Relaxed structures from a DFT study of Sb on Mo's site at the 1/2⟨111⟩ screw dislocation in Mo (Im-3m)

They can include metastable forms and reference structures, such as a clean host or a free molecule. Learned potentials proposed many of the starting structures, and made any amorphous part.

The defect in the dipole's cell (Mo692Sb), relaxed in PBEsol with the first 510 atoms held:
693
Lattice="26.8772 -24.396 1.3538 26.8772 24.396 -1.3538 0 0 8.1315" pbc="T T T"
Mo 27.551 21.079 -1.038
Mo 37.763 12.198 -0.619
Mo 14.741 12.197 -0.55
Mo 18.612 9.994 -0.378
Mo 33.944 9.976 -0.445
Mo 18.611 14.401 -0.379
Mo 33.944 14.419 -0.445
Mo 18.619 5.584 -0.28
Mo 22.465 7.778 -0.258
Mo 30.125 7.75 -0.296
Mo 26.304 9.98 -0.275
Mo 22.466 12.197 -0.3
Mo 30.128 12.197 -0.337
Mo 26.304 14.414 -0.275
Mo 22.464 16.616 -0.258
Mo 30.125 16.645 -0.294
Mo 30.104 3.303 -0.164
Mo 26.291 5.543 -0.197
Mo 26.291 18.851 -0.195
Mo 30.104 21.093 -0.162
Mo 18.591 1.157 -0.052
Mo 9.552 3.385 -0.087
Mo 22.445 3.35 -0.132
Mo 44.13 5.527 -0.096
Mo 26.25 1.105 -0.048
Mo 26.25 23.29 -0.046
Mo 40.315 3.336 0.076
Mo 9.573 7.785 0.066
Mo 33.864 -3.379 0.217
Mo 18.54 -3.298 0.217
Mo 37.721 -1.165 0.218
Mo 14.756 -1.093 0.219
Mo 40.31 7.77 0.152
Mo 46.767 -3.369 0.291
Mo 13.46 5.582 0.335
Mo 13.452 9.99 0.295
Mo 36.489 9.981 0.348
Mo 36.489 14.414 0.348
Mo 42.921 -1.168 0.367
Mo 4.481 -1.073 0.375
Mo 50.574 -1.123 0.409
Mo 36.49 5.544 0.408
Mo 14.707 -5.544 0.492
Mo 46.715 1.072 0.525
Mo 8.275 1.167 0.533
Mo 17.328 7.789 0.514
Mo 32.672 7.75 0.537
Mo 17.321 12.197 0.467
Mo 32.672 12.197 0.495
Mo 32.671 16.646 0.538
Mo 37.745 -9.991 0.606
Mo 37.737 -5.582 0.565
Mo 21.183 9.991 0.593
Mo 28.854 9.975 0.601
Mo 25.027 12.197 0.622
Mo 21.183 14.403 0.593
Mo 28.854 14.42 0.602
Mo 10.887 -7.77 0.749
Mo 36.44 1.092 0.681
Mo 13.476 1.164 0.683
Mo 32.656 3.297 0.683
Mo 17.332 3.379 0.684
Mo 28.844 5.531 0.683
Mo 21.181 5.573 0.682
Mo 25.023 7.767 0.661
Mo 25.022 16.627 0.661
Mo 21.18 18.821 0.681
Mo 28.843 18.864 0.685
Mo 41.624 -7.786 0.834
Mo 10.882 -3.336 0.824
Mo 28.804 1.088 0.845
Mo 24.998 3.333 0.777
Mo 42.866 3.307 0.773
Mo 8.274 5.585 0.841
Mo 24.997 21.062 0.779
Mo 24.946 -1.106 0.948
Mo 21.143 1.14 0.86
Mo 42.856 7.758 0.922
Mo 7.066 -5.528 0.996
Mo 41.644 -3.385 0.987
Mo 32.605 -1.158 0.952
Mo 17.288 -1.068 1.019
Mo 45.495 -5.585 1.072
Mo 39.037 1.108 1.125
Mo 12.16 3.405 1.129
Mo 39.036 5.555 1.128
Mo 12.16 7.783 1.13
Mo 39.037 9.986 1.128
Mo 49.321 -3.351 1.222
Mo 7.031 -1.067 1.238
Mo 17.254 -5.528 1.26
Mo 36.428 -3.385 1.264
Mo 45.468 -1.158 1.301
Mo 35.217 7.758 1.334
Mo 16.033 9.992 1.327
Mo 35.216 12.198 1.302
Mo 16.033 14.403 1.326
Mo 35.217 16.638 1.335
Mo 36.449 -7.785 1.418
Mo 13.438 -3.337 1.432
Mo 3.176 1.141 1.397
Mo 49.269 1.088 1.41
Mo 16.046 5.584 1.418
Mo 31.4 9.973 1.448
Mo 31.4 14.422 1.449
Mo 13.434 -12.198 1.52
Mo 13.433 -7.771 1.506
Mo 35.207 3.307 1.482
Mo 31.394 5.524 1.536
Mo 19.9 7.787 1.502
Mo 23.747 9.985 1.53
Mo 19.897 12.197 1.456
Mo 27.58 12.197 1.513
Mo 23.747 14.409 1.53
Mo 19.899 16.607 1.502
Mo 31.394 18.871 1.538
Mo 40.328 -9.991 1.648
Mo 41.633 1.091 1.572
Mo 10.846 1.166 1.581
Mo 45.417 3.297 1.571
Mo 6.988 3.379 1.576
Mo 19.891 3.368 1.649
Mo 23.737 5.558 1.61
Mo 27.576 7.757 1.552
Mo 27.576 16.637 1.553
Mo 23.736 18.836 1.611
Mo 40.336 -5.583 1.687
Mo 31.358 1.073 1.729
Mo 16.045 1.166 1.726
Mo 27.551 3.316 1.671
Mo 27.551 21.079 1.672
Mo 27.5 -23.273 1.845
Mo 9.613 -5.544 1.763
Mo 27.5 -1.123 1.845
Mo 23.697 1.122 1.766
Mo 41.583 5.543 1.848
Mo 44.204 -7.79 1.866
Mo 35.151 -1.167 1.885
Mo 19.838 -1.074 1.882
Mo 10.861 5.582 1.923
Mo 41.585 9.981 1.909
Mo 44.208 -3.379 2.035
Mo 5.78 -3.297 2.04
Mo 40.35 -1.167 2.029
Mo 9.564 -1.092 2.039
Mo 15.989 -3.308 2.129
Mo 37.763 7.77 2.105
Mo 37.763 12.198 2.091
Mo 35.15 -5.585 2.193
Mo 1.927 -1.089 2.201
Mo 48.02 -1.142 2.214
Mo 37.759 3.336 2.178
Mo 14.747 7.785 2.193
Mo 14.741 12.197 2.161
Mo 15.98 -7.759 2.277
Mo 51.823 1.105 2.303
Mo 5.729 1.157 2.31
Mo 14.768 3.384 2.347
Mo 18.612 9.994 2.332
Mo 33.944 9.976 2.265
Mo 18.611 14.401 2.332
Mo 33.944 14.419 2.266
Mo 44.165 1.067 2.373
Mo 33.943 5.527 2.351
Mo 18.619 5.584 2.431
Mo 30.125 7.75 2.415
Mo 26.304 9.98 2.436
Mo 22.466 12.197 2.411
Mo 30.128 12.197 2.373
Mo 26.304 14.414 2.436
Mo 30.125 16.645 2.417
Mo 39.037 -12.198 2.483
Mo 12.16 -9.986 2.483
Mo 39.036 -7.784 2.481
Mo 12.16 -5.555 2.483
Mo 39.037 -3.406 2.482
Mo 12.159 -1.109 2.486
Mo 30.104 3.303 2.546
Mo 26.291 5.543 2.514
Mo 22.465 7.778 2.452
Mo 22.464 16.616 2.452
Mo 26.291 18.851 2.515
Mo 30.104 21.093 2.549
Mo 33.908 1.067 2.592
Mo 9.552 3.385 2.624
Mo 22.445 3.35 2.579
Mo 44.13 5.527 2.615
Mo 26.25 1.105 2.663
Mo 18.591 1.157 2.659
Mo 26.25 23.29 2.665
Mo 42.922 -5.586 2.769
Mo 8.331 -3.307 2.838
Mo 22.392 -1.089 2.766
Mo 30.053 -1.141 2.751
Mo 40.315 3.336 2.786
Mo 9.573 7.785 2.777
Mo 33.864 -3.379 2.928
Mo 18.54 -3.298 2.928
Mo 37.721 -1.165 2.929
Mo 14.756 -1.093 2.93
Mo 40.31 7.77 2.862
Mo 46.767 -3.369 3.001
Mo 13.46 5.582 3.046
Mo 13.452 9.99 3.005
Mo 42.921 -1.168 3.078
Mo 4.481 -1.073 3.086
Mo 50.574 -1.123 3.12
Mo 36.49 5.544 3.118
Mo 36.489 9.981 3.058
Mo 36.489 14.414 3.059
Mo 14.707 -5.544 3.203
Mo 46.715 1.072 3.236
Mo 8.275 1.167 3.243
Mo 17.328 7.789 3.224
Mo 32.672 7.75 3.247
Mo 17.321 12.197 3.178
Mo 32.672 12.197 3.205
Mo 32.671 16.646 3.249
Mo 37.745 -14.406 3.317
Mo 14.708 -9.982 3.263
Mo 37.745 -9.991 3.316
Mo 37.737 -5.582 3.276
Mo 21.183 9.991 3.303
Mo 28.854 9.975 3.312
Mo 25.027 12.197 3.332
Mo 21.183 14.403 3.303
Mo 28.854 14.42 3.313
Mo 36.441 1.092 3.392
Mo 13.476 1.164 3.394
Mo 32.656 3.297 3.394
Mo 17.332 3.379 3.394
Mo 28.844 5.531 3.393
Mo 21.181 5.573 3.393
Mo 25.023 7.767 3.371
Mo 25.022 16.627 3.372
Mo 21.18 18.821 3.392
Mo 28.844 18.864 3.396
Mo 10.887 -7.77 3.459
Mo 41.624 -7.786 3.545
Mo 10.882 -3.336 3.535
Mo 24.998 3.333 3.488
Mo 42.866 3.307 3.483
Mo 24.997 21.062 3.489
Mo 21.143 1.14 3.571
Mo 28.804 1.088 3.556
Mo 8.274 5.585 3.552
Mo 42.856 7.758 3.633
Mo 7.066 -5.528 3.707
Mo 41.644 -3.385 3.697
Mo 32.605 -1.158 3.663
Mo 17.288 -1.068 3.73
Mo 24.946 -1.106 3.658
Mo 45.495 -5.585 3.782
Mo 39.037 1.108 3.835
Mo 12.16 3.405 3.839
Mo 39.036 5.555 3.839
Mo 12.16 7.783 3.84
Mo 39.037 9.986 3.839
Mo 49.321 -3.351 3.932
Mo 7.031 -1.067 3.949
Mo 17.254 -5.528 3.97
Mo 36.429 -3.385 3.975
Mo 45.468 -1.158 4.011
Mo 35.217 7.758 4.045
Mo 16.033 9.992 4.037
Mo 35.216 12.198 4.013
Mo 16.033 14.403 4.036
Mo 35.217 16.638 4.045
Mo 36.449 -7.785 4.129
Mo 13.438 -3.337 4.143
Mo 3.176 1.141 4.108
Mo 49.269 1.088 4.12
Mo 16.046 5.584 4.129
Mo 13.434 -12.198 4.23
Mo 13.433 -7.771 4.217
Mo 35.207 3.307 4.193
Mo 31.394 5.524 4.246
Mo 19.9 7.787 4.213
Mo 23.747 9.985 4.24
Mo 31.4 9.973 4.158
Mo 19.897 12.197 4.166
Mo 27.58 12.197 4.223
Mo 23.747 14.409 4.24
Mo 31.4 14.422 4.159
Mo 19.899 16.607 4.212
Mo 31.394 18.871 4.248
Mo 41.633 1.091 4.283
Mo 10.846 1.166 4.292
Mo 45.417 3.297 4.281
Mo 6.988 3.379 4.286
Mo 23.737 5.558 4.321
Mo 27.576 7.757 4.262
Mo 27.576 16.637 4.264
Mo 23.736 18.836 4.321
Mo 40.328 -9.991 4.359
Mo 40.336 -5.583 4.398
Mo 31.358 1.073 4.439
Mo 16.045 1.166 4.437
Mo 27.551 3.316 4.381
Mo 19.891 3.368 4.359
Mo 27.551 21.079 4.383
Mo 9.613 -5.544 4.473
Mo 23.697 1.122 4.476
Mo 27.5 -23.273 4.556
Mo 44.204 -7.79 4.576
Mo 35.151 -1.167 4.596
Mo 19.838 -1.074 4.593
Mo 27.5 -1.123 4.556
Mo 41.583 5.543 4.558
Mo 10.861 5.582 4.634
Mo 41.585 9.981 4.619
Mo 44.209 -3.379 4.746
Mo 40.351 -1.167 4.739
Mo 9.564 -1.092 4.749
Mo 5.78 -3.298 4.751
Mo 15.989 -3.308 4.839
Mo 37.763 7.77 4.815
Mo 37.763 12.198 4.802
Mo 35.15 -5.585 4.903
Mo 1.927 -1.089 4.911
Mo 48.02 -1.142 4.924
Mo 37.759 3.336 4.889
Mo 14.747 7.785 4.903
Mo 14.741 12.197 4.871
Mo 15.98 -7.759 4.987
Mo 51.823 1.105 5.013
Mo 5.729 1.157 5.021
Mo 18.612 9.994 5.043
Mo 33.944 9.976 4.976
Mo 18.611 14.401 5.042
Mo 33.944 14.419 4.976
Mo 44.165 1.067 5.083
Mo 14.768 3.384 5.058
Mo 33.943 5.527 5.062
Mo 18.619 5.584 5.141
Mo 30.125 7.75 5.125
Mo 26.304 9.98 5.146
Mo 22.466 12.197 5.121
Mo 30.128 12.197 5.084
Mo 26.304 14.414 5.146
Mo 30.125 16.645 5.127
Mo 39.037 -12.198 5.193
Mo 12.16 -9.986 5.193
Mo 39.036 -7.784 5.192
Mo 12.16 -5.555 5.193
Mo 39.037 -3.406 5.193
Mo 12.159 -1.109 5.196
Mo 26.291 5.543 5.224
Mo 22.465 7.778 5.163
Mo 22.464 16.616 5.163
Mo 26.291 18.851 5.226
Mo 33.908 1.067 5.302
Mo 30.104 3.303 5.257
Mo 9.552 3.385 5.334
Mo 22.445 3.35 5.289
Mo 44.13 5.527 5.325
Mo 30.104 21.093 5.259
Mo 26.25 1.105 5.373
Mo 18.591 1.157 5.369
Mo 26.25 23.29 5.375
Mo 42.922 -5.586 5.48
Mo 8.331 -3.307 5.549
Mo 22.392 -1.089 5.476
Mo 30.053 -1.141 5.462
Mo 40.315 3.336 5.497
Mo 9.573 7.785 5.487
Mo 33.864 -3.379 5.638
Mo 18.54 -3.298 5.638
Mo 37.721 -1.164 5.639
Mo 14.756 -1.093 5.64
Mo 40.31 7.77 5.573
Mo 46.767 -3.369 5.712
Mo 13.452 9.99 5.716
Mo 42.921 -1.168 5.788
Mo 4.481 -1.073 5.796
Mo 50.574 -1.123 5.83
Mo 36.49 5.544 5.829
Mo 13.46 5.582 5.756
Mo 36.489 9.981 5.769
Mo 36.489 14.414 5.769
Mo 14.707 -5.544 5.913
Mo 46.715 1.072 5.946
Mo 17.328 7.789 5.935
Mo 17.321 12.197 5.888
Mo 32.672 12.197 5.916
Mo 37.745 -14.406 6.027
Mo 14.708 -9.982 5.973
Mo 37.745 -9.991 6.027
Mo 37.737 -5.582 5.986
Mo 8.275 1.167 5.954
Mo 32.672 7.75 5.958
Mo 21.183 9.991 6.014
Mo 28.854 9.975 6.022
Mo 25.027 12.197 6.043
Mo 21.183 14.403 6.014
Mo 28.854 14.42 6.024
Mo 32.671 16.646 5.96
Mo 36.44 1.092 6.102
Mo 13.476 1.164 6.105
Mo 32.656 3.297 6.104
Mo 17.332 3.379 6.105
Mo 28.844 5.531 6.104
Mo 21.181 5.573 6.103
Mo 25.023 7.767 6.082
Mo 25.022 16.627 6.083
Mo 21.18 18.821 6.103
Mo 28.844 18.864 6.107
Mo 10.887 -7.77 6.17
Mo 10.882 -3.336 6.245
Mo 24.998 3.333 6.198
Mo 42.866 3.307 6.194
Mo 24.997 21.062 6.2
Mo 41.624 -7.786 6.255
Mo 21.143 1.14 6.281
Mo 28.804 1.088 6.266
Mo 8.274 5.585 6.262
Mo 42.856 7.758 6.343
Mo 7.066 -5.528 6.417
Mo 41.644 -3.385 6.408
Mo 32.605 -1.158 6.374
Mo 17.288 -1.068 6.44
Mo 24.946 -1.106 6.369
Mo 45.495 -5.585 6.493
Mo 39.037 1.108 6.546
Mo 39.036 5.555 6.55
Mo 39.037 9.986 6.549
Mo 49.321 -3.351 6.643
Mo 12.16 3.405 6.55
Mo 12.16 7.783 6.551
Mo 17.254 -5.528 6.681
Mo 36.428 -3.385 6.685
Mo 45.468 -1.158 6.722
Mo 7.031 -1.067 6.659
Mo 16.033 9.992 6.748
Mo 35.216 12.198 6.724
Mo 16.033 14.403 6.747
Mo 36.449 -7.785 6.839
Mo 3.176 1.141 6.819
Mo 49.269 1.088 6.83
Mo 16.046 5.584 6.839
Mo 35.217 7.758 6.756
Mo 35.217 16.638 6.756
Mo 13.434 -12.198 6.941
Mo 13.433 -7.771 6.927
Mo 13.438 -3.337 6.854
Mo 35.207 3.307 6.903
Mo 19.9 7.787 6.924
Mo 31.4 9.973 6.869
Mo 19.897 12.197 6.877
Mo 27.58 12.197 6.934
Mo 31.4 14.422 6.87
Mo 19.899 16.607 6.923
Mo 41.633 1.091 6.994
Mo 10.846 1.166 7.003
Mo 45.417 3.297 6.992
Mo 6.988 3.379 6.997
Mo 31.394 5.524 6.957
Mo 23.737 5.558 7.032
Mo 27.576 7.757 6.973
Mo 23.747 9.985 6.951
Mo 23.747 14.409 6.951
Mo 27.576 16.637 6.974
Mo 23.736 18.836 7.032
Mo 31.394 18.871 6.959
Mo 40.328 -9.991 7.069
Mo 40.336 -5.583 7.108
Mo 31.358 1.073 7.149
Mo 16.045 1.166 7.148
Mo 27.551 3.316 7.092
Mo 19.891 3.368 7.07
Mo 9.613 -5.544 7.184
Mo 23.697 1.122 7.187
Mo 27.5 -23.273 7.266
Mo 44.204 -7.79 7.287
Mo 35.152 -1.167 7.306
Mo 19.838 -1.074 7.304
Mo 27.5 -1.123 7.266
Mo 41.583 5.543 7.269
Mo 10.861 5.582 7.345
Mo 41.585 9.981 7.329
Mo 40.351 -1.167 7.449
Mo 44.209 -3.379 7.457
Mo 5.78 -3.297 7.462
Mo 15.989 -3.308 7.55
Mo 9.564 -1.092 7.46
Mo 37.763 7.77 7.526
Mo 35.15 -5.585 7.614
Mo 1.927 -1.089 7.622
Mo 48.02 -1.142 7.634
Mo 37.759 3.336 7.599
Mo 14.747 7.785 7.614
Mo 15.98 -7.759 7.698
Mo 51.823 1.105 7.724
Mo 5.729 1.157 7.732
Mo 44.165 1.067 7.793
Mo 14.768 3.384 7.769
Mo 33.943 5.527 7.772
Mo 39.037 -12.198 7.903
Mo 12.16 -9.986 7.904
Mo 39.036 -7.784 7.902
Mo 12.16 -5.555 7.904
Mo 39.037 -3.406 7.904
Mo 12.159 -1.109 7.907
Mo 33.908 1.067 8.012
Mo 42.922 -5.586 8.191
Mo 22.392 -1.089 8.187
Mo 30.053 -1.141 8.172
Mo 8.33 -3.307 8.26
Mo 37.745 -14.406 8.737
Mo 14.708 -9.982 8.684
Mo 4.432 3.365 0.609
Mo 46.679 5.523 0.719
Mo 28.752 -3.348 1.032
Mo 24.904 -18.856 1.095
Mo 24.904 -5.54 1.097
Mo 21.092 -3.304 1.065
Mo 32.58 -18.814 1.182
Mo 21.068 -16.649 1.193
Mo 28.737 -16.626 1.155
Mo 24.892 -14.418 1.172
Mo 21.058 -12.198 1.234
Mo 28.733 -12.198 1.199
Mo 24.892 -9.977 1.173
Mo 28.736 -7.77 1.156
Mo 21.068 -7.748 1.195
Mo 32.58 -5.582 1.18
Mo 17.25 -14.421 1.345
Mo 32.59 -14.403 1.277
Mo 17.25 -9.977 1.346
Mo 32.589 -9.993 1.277
Mo 36.457 -12.198 1.45
Mo 23.645 -21.081 1.938
Mo 23.644 -3.316 1.94
Mo 27.461 -18.841 1.999
Mo 27.461 -5.556 2
Mo 31.308 -3.366 1.962
Mo 23.616 -16.648 2.054
Mo 31.299 -16.611 2.107
Mo 27.481 -14.464 2.054
Mo 23.556 -12.198 2.076
Mo 27.481 -9.932 2.054
Mo 31.299 -7.785 2.107
Mo 23.616 -7.749 2.056
Mo 19.802 -5.524 2.075
Mo 19.793 -14.423 2.161
Mo 31.312 -12.198 2.153
Mo 19.793 -9.974 2.162
Mo 35.166 -14.404 2.285
Mo 15.977 -12.199 2.31
Mo 35.165 -9.993 2.284
Mo 47.968 3.299 2.418
Mo 26.199 -21.065 2.832
Mo 26.198 -3.332 2.833
Mo 22.352 -18.865 2.927
Mo 30.017 -18.823 2.928
Mo 26.174 -16.644 2.948
Mo 26.174 -7.751 2.949
Mo 30.016 -5.573 2.928
Mo 22.352 -5.531 2.93
Mo 22.329 -14.429 3.008
Mo 30.029 -14.413 3.017
Sb 26.178 -12.197 2.991
Mo 22.329 -9.968 3.009
Mo 30.028 -9.983 3.018
Mo 18.523 -16.648 3.072
Mo 33.871 -16.608 3.098
Mo 18.524 -12.198 3.114
Mo 33.876 -12.198 3.143
Mo 33.871 -7.789 3.097
Mo 18.523 -7.75 3.074
Mo 4.43 3.368 3.32
Mo 46.678 5.523 3.429
Mo 28.754 -21.047 3.742
Mo 28.752 -3.349 3.742
Mo 24.904 -18.855 3.806
Mo 24.904 -5.542 3.809
Mo 21.09 -3.301 3.775
Mo 32.579 -18.813 3.892
Mo 21.069 -16.649 3.905
Mo 28.738 -16.626 3.87
Mo 24.862 -14.468 3.907
Mo 21.059 -12.198 3.95
Mo 28.795 -12.198 3.938
Mo 24.862 -9.928 3.907
Mo 28.738 -7.77 3.871
Mo 21.069 -7.748 3.907
Mo 32.579 -5.583 3.89
Mo 32.589 -14.403 3.99
Mo 32.589 -9.993 3.989
Mo 17.251 -14.42 4.055
Mo 17.251 -9.977 4.056
Mo 36.459 -12.198 4.16
Mo 23.644 -21.082 4.648
Mo 27.461 -18.841 4.711
Mo 27.461 -5.556 4.712
Mo 31.306 -3.368 4.673
Mo 23.644 -3.315 4.65
Mo 23.616 -16.646 4.77
Mo 31.3 -16.612 4.82
Mo 27.451 -14.411 4.792
Mo 23.612 -12.198 4.81
Mo 27.451 -9.985 4.792
Mo 23.616 -7.75 4.772
Mo 31.3 -7.784 4.819
Mo 19.801 -5.524 4.785
Mo 19.792 -14.424 4.872
Mo 31.309 -12.198 4.867
Mo 19.793 -9.973 4.873
Mo 35.166 -14.404 4.995
Mo 15.981 -12.198 5.019
Mo 35.166 -9.993 4.994
Mo 47.97 3.303 5.128
Mo 26.199 -21.064 5.543
Mo 26.198 -3.332 5.545
Mo 22.349 -18.872 5.639
Mo 30.018 -18.824 5.639
Mo 30.017 -5.572 5.638
Mo 22.348 -5.525 5.641
Mo 26.176 -16.638 5.662
Mo 22.333 -14.425 5.723
Mo 30.023 -14.411 5.732
Mo 22.333 -9.971 5.723
Mo 30.023 -9.985 5.732
Mo 26.175 -7.758 5.663
Mo 18.524 -16.648 5.783
Mo 33.871 -16.607 5.81
Mo 18.523 -12.198 5.825
Mo 26.17 -12.198 5.756
Mo 33.87 -7.79 5.808
Mo 18.524 -7.749 5.785
Mo 33.883 -12.198 5.857
Mo 4.43 3.369 6.031
Mo 46.677 5.522 6.141
Mo 28.753 -21.05 6.451
Mo 24.903 -18.853 6.515
Mo 24.903 -5.543 6.516
Mo 21.092 -3.304 6.485
Mo 28.752 -3.346 6.451
Mo 32.582 -18.814 6.601
Mo 21.072 -16.648 6.613
Mo 28.73 -16.613 6.573
Mo 24.885 -14.428 6.601
Mo 28.747 -12.198 6.628
Mo 24.885 -9.968 6.601
Mo 28.73 -7.783 6.573
Mo 21.072 -7.749 6.615
Mo 32.582 -5.582 6.599
Mo 32.587 -14.4 6.697
Mo 21.074 -12.198 6.652
Mo 32.587 -9.996 6.697
Mo 17.249 -14.422 6.764
Mo 17.249 -9.975 6.765
Mo 36.456 -12.198 6.87
Mo 23.645 -21.084 7.36
Mo 27.463 -18.838 7.423
Mo 27.463 -5.559 7.424
Mo 31.306 -3.369 7.384
Mo 23.645 -3.313 7.363
Mo 23.623 -16.634 7.484
Mo 31.297 -16.611 7.531
Mo 27.457 -14.423 7.495
Mo 23.602 -12.198 7.513
Mo 27.457 -9.972 7.495
Mo 23.623 -7.762 7.485
Mo 31.297 -7.785 7.531
Mo 19.799 -5.523 7.498
Mo 19.794 -14.421 7.584
Mo 31.295 -12.198 7.58
Mo 19.794 -9.975 7.585
Mo 35.168 -14.405 7.708
Mo 15.981 -12.198 7.73
Mo 35.167 -9.991 7.707
Mo 47.969 3.302 7.84
Mo 26.2 -21.064 8.252
Mo 22.352 -18.867 8.347
Mo 30.02 -18.829 8.346
Mo 30.02 -5.567 8.346
Mo 22.351 -5.53 8.349
Mo 26.199 -3.333 8.253
Mo 26.173 -16.639 8.365
Mo 22.334 -14.427 8.426
Mo 30.024 -14.408 8.435
Mo 26.169 -12.198 8.355
Mo 22.334 -9.97 8.426
Mo 30.023 -9.988 8.436
Mo 26.173 -7.757 8.367
Mo 18.524 -16.647 8.493
Mo 33.87 -16.608 8.518
Mo 18.516 -12.198 8.534
Mo 18.524 -7.75 8.494
Mo 33.87 -7.789 8.517
Mo 33.879 -12.198 8.564
Mo 28.753 -21.048 9.164
